Relaxed structures from a DFT study of these cases:
- dichlorobis(cyclopentadienyl)hafnium adsorbed on a full inhibitor layer of acetylacetone (enol) (bound by Hacac + OH* → C5H7O2* + H2O; 3.3 per nm²) on amorphous HfO2 with 6.7 OH per nm²
- the reaction [C5H7O2]* + HfCp2Cl2 → Cl* + [C5H7O2]Hf(C5H5)2Cl* (HfCp2Cl2 = dichlorobis(cyclopentadienyl)hafnium) at a full inhibitor layer of acetylacetone (enol) (bound by Hacac + OH* → C5H7O2* + H2O; 3.3 per nm²) on amorphous HfO2 with 6.7 OH per nm²
- the reaction O-H* + HfCp2Cl2 → O-Hf(C5H5)2Cl* + HCl (HfCp2Cl2 = dichlorobis(cyclopentadienyl)hafnium) at a full inhibitor layer of acetylacetone (enol) (bound by Hacac + OH* → C5H7O2* + H2O; 3.3 per nm²) on amorphous HfO2 with 6.7 OH per nm²
- the reaction O-H* + HfCp2Cl2 → O-Hf(C5H5)Cl2* + CpH (HfCp2Cl2 = dichlorobis(cyclopentadienyl)hafnium) at a full inhibitor layer of acetylacetone (enol) (bound by Hacac + OH* → C5H7O2* + H2O; 3.3 per nm²) on amorphous HfO2 with 6.7 OH per nm²
- dichlorobis(cyclopentadienyl)hafnium adsorbed on a full inhibitor layer of acetylacetone (enol) (bound by Hacac + OH* → C5H7O2* + H2O; 3.3 per nm²), less one molecule per cell, on amorphous HfO2 with 6.7 OH per nm²
- the reaction [C5H7O2]* + HfCp2Cl2 → Cl* + [C5H7O2]Hf(C5H5)2Cl* (HfCp2Cl2 = dichlorobis(cyclopentadienyl)hafnium) at a full inhibitor layer of acetylacetone (enol) (bound by Hacac + OH* → C5H7O2* + H2O; 3.3 per nm²), less one molecule per cell, on amorphous HfO2 with 6.7 OH per nm²
- the reaction O-H* + HfCp2Cl2 → O-Hf(C5H5)Cl2* + CpH (HfCp2Cl2 = dichlorobis(cyclopentadienyl)hafnium) at a full inhibitor layer of acetylacetone (enol) (bound by Hacac + OH* → C5H7O2* + H2O; 3.3 per nm²), less one molecule per cell, on amorphous HfO2 with 6.7 OH per nm²
- the reaction O-H* + HfCp2Cl2 → O-Hf(C5H5)2Cl* + HCl (HfCp2Cl2 = dichlorobis(cyclopentadienyl)hafnium) at a full inhibitor layer of acetylacetone (enol) (bound by Hacac + OH* → C5H7O2* + H2O; 3.3 per nm²), less one molecule per cell, on amorphous HfO2 with 6.7 OH per nm²

They can include metastable forms and reference structures, such as a clean host or a free molecule. Learned potentials proposed many of the starting structures, and made any amorphous part.

A slab (C15H32Hf28O66), relaxed in r2SCAN+rVV10 with the first 49 atoms held:
141
Lattice="11.0452 0 0 -0.3012 10.8186 0 0 0 30" pbc="T T F"
H 3.936 6.808 6
O 4.147 7.473 6.655
H 0.503 1.544 7.021
H 2.618 3.776 7.005
O 1.034 0.885 7.479
O 1.971 3.436 7.627
H 6.892 8.544 7.691
O 1.544 9.102 7.87
O 9.528 8.735 8.066
Hf 3.057 7.979 8.209
H 4.377 10.627 8.22
O 2.018 6.307 8.3
O 4.565 9.685 8.312
O 6.901 8.257 8.61
Hf -0.088 9.996 8.559
O 10.165 4.413 8.75
Hf 2.333 1.742 8.914
O 4.261 1.958 8.916
Hf 1.026 4.792 8.981
H 6.879 6.044 8.958
O 9.872 0.572 9.287
O 6.962 5.309 9.578
O 7.571 2.533 9.751
Hf 8.725 8.243 9.782
O 1.72 0.124 9.932
Hf 5.617 9.168 10.042
O 1.548 3.061 10.13
Hf 8.717 4.309 10.109
O 3.958 7.954 10.117
Hf 5.618 2.347 10.356
O 9.403 6.454 10.389
O 10.53 9.066 10.431
O 5.564 0.263 10.567
Hf 8.797 1.012 10.78
O 7.66 9.826 10.836
O 0.983 5.385 10.872
O 5.046 4.194 10.951
O 6.887 7.56 10.973
O 9.74 2.813 11.216
Hf 6.206 5.764 11.69
O 1.466 8.172 11.661
Hf 0.733 10.249 11.7
Hf -0.152 6.857 11.828
Hf 0.517 3.438 11.92
O 7.726 4.499 11.956
O 4.279 2.079 12.061
O 6.846 1.814 12.203
Hf 3.387 7.977 12.179
O 5.192 9.052 12.168
O 9.976 0.18 12.26
O 1.014 1.496 12.361
O 4.185 6.155 12.38
O 10.287 5.044 12.597
O 2.796 10.203 12.608
Hf 5.131 0.315 12.682
Hf 7.366 8.683 12.747
Hf 4.056 3.937 12.821
O 9.417 8.115 12.774
O 2.066 4.099 13.157
O 6.807 6.87 13.478
O 6.666 10.458 13.494
Hf 7.424 3.198 13.587
O 5.798 4.372 13.599
O 0.441 9.924 13.722
O 0.396 6.861 13.906
Hf 10.762 1.083 13.984
O -0.037 3.157 14.184
O 8.847 1.78 14.277
O 3.003 8.111 14.261
O 3.846 2.769 14.614
Hf 10.257 5.14 14.58
O 4.41 0.168 14.666
Hf 10.123 8.622 14.708
Hf 2.232 10.117 14.74
O 8.289 4.769 14.761
O 7.94 8.748 14.819
H 5.05 6.306 15.048
Hf 7.871 0.186 15.124
O 1.53 1.223 15.101
O 6.526 1.929 15.054
Hf 1.922 3.323 15.062
O 3.223 5.253 15.302
Hf 7.503 6.677 15.428
Hf 1.863 6.845 15.368
O 9.599 10.539 15.396
O 9.556 6.863 15.614
O 0.786 4.98 15.841
O 0.964 8.65 15.835
O 5.479 6.351 15.92
Hf 4.831 1.674 16.041
O 6.217 10.814 16.646
H 6.473 3.929 16.782
O 3.161 0.06 16.883
O 3.047 3.106 16.929
O 5.544 3.662 16.869
H 6.06 9.925 16.986
Hf 4.134 5.116 17.064
H 0.502 0.134 17.234
O 7.707 5.336 17.204
O 7.433 8 17.212
O 2.772 6.822 17.264
H 2.67 2.926 17.8
H 0.76 9.439 17.857
C 2.488 0.206 17.977
H 2.622 7.387 18.023
C 0.788 10.514 18.048
O 5.071 1.508 18.236
H 9.157 9.81 18.207
C 8.297 5.51 18.312
C 8.159 7.951 18.252
H 9.338 3.671 18.509
O 5.164 6.267 18.628
C 8.644 6.767 18.818
O 3.112 4.579 18.949
C 8.484 9.274 18.885
H 7.585 9.887 18.97
H 0.334 10.751 19.009
C 3.003 0.83 19.115
C 8.614 4.26 19.08
C 4.299 1.364 19.215
H 7.707 3.655 19.162
H 5.52 8.771 19.395
C 4.701 6.839 19.658
H 9.212 6.824 19.737
H 8.967 9.172 19.856
H 2.382 0.834 20.001
C 2.825 5.289 19.966
H 9.016 4.465 20.071
H 0.771 4.824 20.14
C 5.471 8.013 20.181
C 3.526 6.44 20.324
H 6.499 7.707 20.384
C 4.822 1.821 20.549
H 4.975 2.903 20.505
H 5.799 1.365 20.723
C 1.658 4.815 20.779
H 1.823 3.776 21.074
H 5.024 8.445 21.074
H 3.218 6.986 21.204
H 4.151 1.583 21.372
H 1.477 5.425 21.661
